Relaxed crystal structures

YZn3Ga (I4mm), relaxed in r2SCAN+rVV10:
{"group": "I4mm", "cell": {"a": 4.096, "c": 10.46}, "sites": [["Y", "2a", 0, 0, 0], ["Zn", "2a", 0, 0, 0.3831], ["Zn", "4b", 0, 0.5, 0.2498], ["Ga", "2a", 0, 0, 0.6112]]}

KAuGa3 (I4mm), relaxed in r2SCAN+rVV10:
{"group": "I4mm", "cell": {"a": 4.425, "c": 10.9}, "sites": [["K", "2a", 0, 0, 0], ["Au", "2a", 0, 0, 0.3777], ["Ga", "2a", 0, 0, 0.6159], ["Ga", "4b", 0, 0.5, 0.2488]]}

KGa3Ge (I4mm), relaxed in r2SCAN+rVV10:
{"group": "I4mm", "cell": {"a": 4.485, "c": 10.594}, "sites": [["K", "2a", 0, 0, 0], ["Ge", "2a", 0, 0, 0.3828], ["Ga", "2a", 0, 0, 0.6216], ["Ga", "4b", 0, 0.5, 0.2485]]}

PrAuGa3 (I4mm), relaxed in r2SCAN+rVV10:
{"group": "I4mm", "cell": {"a": 4.311, "c": 10.69}, "sites": [["Pr", "2a", 0, 0, 0], ["Au", "2a", 0, 0, 0.3626], ["Ga", "2a", 0, 0, 0.595], ["Ga", "4b", 0, 0.5, 0.2359]]}

BaGa3Sn (I4mm), relaxed in r2SCAN+rVV10:
{"group": "I4mm", "cell": {"a": 4.81, "c": 10.591}, "sites": [["Ba", "2a", 0, 0, 0], ["Ga", "2a", 0, 0, 0.3638], ["Ga", "4b", 0, 0.5, 0.2594], ["Sn", "2a", 0, 0, 0.6222]]}

NaAuGa3 (I4mm), relaxed in r2SCAN+rVV10:
{"group": "I4mm", "cell": {"a": 4.12, "c": 11.422}, "sites": [["Na", "2a", 0, 0, 0], ["Au", "2a", 0, 0, 0.3977], ["Ga", "2a", 0, 0, 0.6164], ["Ga", "4b", 0, 0.5, 0.2552]]}

BaCd3Ga (I4mm), relaxed in r2SCAN+rVV10:
{"group": "I4mm", "cell": {"a": 4.757, "c": 11.552}, "sites": [["Ba", "2a", 0, 0, 0], ["Cd", "2a", 0, 0, 0.3845], ["Cd", "4b", 0, 0.5, 0.2402], ["Ga", "2a", 0, 0, 0.6181]]}

AcZnGa3 (I4mm), relaxed in r2SCAN+rVV10:
{"group": "I4mm", "cell": {"a": 4.459, "c": 10.422}, "sites": [["Ac", "2a", 0, 0, 0], ["Zn", "2a", 0, 0, 0.3764], ["Ga", "2a", 0, 0, 0.6166], ["Ga", "4b", 0, 0.5, 0.2523]]}

ThPtGa3 (I4mm), relaxed in r2SCAN+rVV10:
{"group": "I4mm", "cell": {"a": 4.286, "c": 10.428}, "sites": [["Th", "2a", 0, 0, 0], ["Pt", "2a", 0, 0, 0.3592], ["Ga", "2a", 0, 0, 0.5912], ["Ga", "4b", 0, 0.5, 0.2385]]}

NdAgGa3 (I4mm), relaxed in r2SCAN+rVV10:
{"group": "I4mm", "cell": {"a": 4.225, "c": 11.025}, "sites": [["Nd", "2a", 0, 0, 0], ["Ag", "2a", 0, 0, 0.3665], ["Ga", "2a", 0, 0, 0.5928], ["Ga", "4b", 0, 0.5, 0.2339]]}

CaPtGa3 (I4mm), relaxed in r2SCAN+rVV10:
{"group": "I4mm", "cell": {"a": 4.205, "c": 10.777}, "sites": [["Ca", "2a", 0, 0, 0], ["Pt", "2a", 0, 0, 0.3783], ["Ga", "2a", 0, 0, 0.6053], ["Ga", "4b", 0, 0.5, 0.2512]]}

PrCuGa3 (I4mm), relaxed in r2SCAN+rVV10:
{"group": "I4mm", "cell": {"a": 4.211, "c": 10.351}, "sites": [["Pr", "2a", 0, 0, 0], ["Cu", "2a", 0, 0, 0.3642], ["Ga", "2a", 0, 0, 0.5937], ["Ga", "4b", 0, 0.5, 0.2489]]}

CeAuGa3 (I4mm), relaxed in r2SCAN+rVV10:
{"group": "I4mm", "cell": {"a": 4.312, "c": 10.689}, "sites": [["Ce", "2a", 0, 0, 0], ["Au", "2a", 0, 0, 0.3625], ["Ga", "2a", 0, 0, 0.5947], ["Ga", "4b", 0, 0.5, 0.2353]]}
